Relaxed structures: V5Ga2C3

In V5Ga2C3, every V atom was replaced by Cr, Nb or Mo. Each began in the structure of V5Ga2C3, and the atoms and the lattice relaxed within its symmetry.

V5Ga2C3 (R-3m), relaxed in PBEsol (VASP):
{"group": "R-3m", "cell": {"a": 2.898, "c": 45.433}, "sites": [["C", "3b", 0, 0, 0.5], ["C", "6c", 0, 0, 0.3602], ["Ga", "6c", 0, 0, 0.0965], ["V", "3a", 0, 0, 0], ["V", "6c", 0, 0, 0.1908], ["V", "6c", 0, 0, 0.283]]}

V5Ga2C3 (R-3m), relaxed in SG4 (VASP):
{"group": "R-3m", "cell": {"a": 2.895, "c": 45.52}, "sites": [["C", "3b", 0, 0, 0.5], ["C", "6c", 0, 0, 0.3602], ["Ga", "6c", 0, 0, 0.0965], ["V", "3a", 0, 0, 0], ["V", "6c", 0, 0, 0.1908], ["V", "6c", 0, 0, 0.283]]}

Cr5Ga2C3 (R-3m), relaxed in PBEsol (VASP):
{"group": "R-3m", "cell": {"a": 2.846, "c": 43.975}, "sites": [["C", "3b", 0, 0, 0.5], ["C", "6c", 0, 0, 0.3606], ["Cr", "3a", 0, 0, 0], ["Cr", "6c", 0, 0, 0.1904], ["Cr", "6c", 0, 0, 0.2836], ["Ga", "6c", 0, 0, 0.0967]]}

Cr5Ga2C3 (R-3m), relaxed in SG4 (VASP):
{"group": "R-3m", "cell": {"a": 2.842, "c": 44.071}, "sites": [["C", "3b", 0, 0, 0.5], ["C", "6c", 0, 0, 0.3605], ["Cr", "3a", 0, 0, 0], ["Cr", "6c", 0, 0, 0.1904], ["Cr", "6c", 0, 0, 0.2836], ["Ga", "6c", 0, 0, 0.0967]]}

Nb5Ga2C3 (R-3m), relaxed in SG4 (VASP):
{"group": "R-3m", "cell": {"a": 3.1, "c": 48.587}, "sites": [["C", "3b", 0, 0, 0.5], ["C", "6c", 0, 0, 0.3603], ["Ga", "6c", 0, 0, 0.0969], ["Nb", "3a", 0, 0, 0], ["Nb", "6c", 0, 0, 0.1918], ["Nb", "6c", 0, 0, 0.2814]]}

Mo5Ga2C3 (R-3m), relaxed in PBEsol (VASP):
{"group": "R-3m", "cell": {"a": 3.041, "c": 46.816}, "sites": [["C", "3b", 0, 0, 0.5], ["C", "6c", 0, 0, 0.3609], ["Ga", "6c", 0, 0, 0.0971], ["Mo", "3a", 0, 0, 0], ["Mo", "6c", 0, 0, 0.1914], ["Mo", "6c", 0, 0, 0.2819]]}

Mo5Ga2C3 (R-3m), relaxed in SG4 (VASP):
{"group": "R-3m", "cell": {"a": 3.035, "c": 46.903}, "sites": [["C", "3b", 0, 0, 0.5], ["C", "6c", 0, 0, 0.3608], ["Ga", "6c", 0, 0, 0.0971], ["Mo", "3a", 0, 0, 0], ["Mo", "6c", 0, 0, 0.1914], ["Mo", "6c", 0, 0, 0.282]]}

Nb5Ga2C3 (R-3m), held on the lattice of V5Ga2C3, relaxed in r2SCAN (VASP):
{"group": "R-3m", "cell": {"a": 2.919, "c": 45.603}, "sites": [["C", "3b", 0, 0, 0.5], ["C", "6c", 0, 0, 0.3611], ["Ga", "6c", 0, 0, 0.0974], ["Nb", "3a", 0, 0, 0], ["Nb", "6c", 0, 0, 0.1931], ["Nb", "6c", 0, 0, 0.2789]]}

Nb5Ga2C3 (R-3m), held on the lattice of V5Ga2C3, relaxed in PBEsol (VASP):
{"group": "R-3m", "cell": {"a": 2.898, "c": 45.433}, "sites": [["C", "3b", 0, 0, 0.5], ["C", "6c", 0, 0, 0.3611], ["Ga", "6c", 0, 0, 0.0974], ["Nb", "3a", 0, 0, 0], ["Nb", "6c", 0, 0, 0.193], ["Nb", "6c", 0, 0, 0.279]]}

Nb5Ga2C3 (R-3m), held on the lattice of V5Ga2C3, relaxed in SG4 (VASP):
{"group": "R-3m", "cell": {"a": 2.895, "c": 45.525}, "sites": [["C", "3b", 0, 0, 0.5], ["C", "6c", 0, 0, 0.3611], ["Ga", "6c", 0, 0, 0.0973], ["Nb", "3a", 0, 0, 0], ["Nb", "6c", 0, 0, 0.193], ["Nb", "6c", 0, 0, 0.279]]}
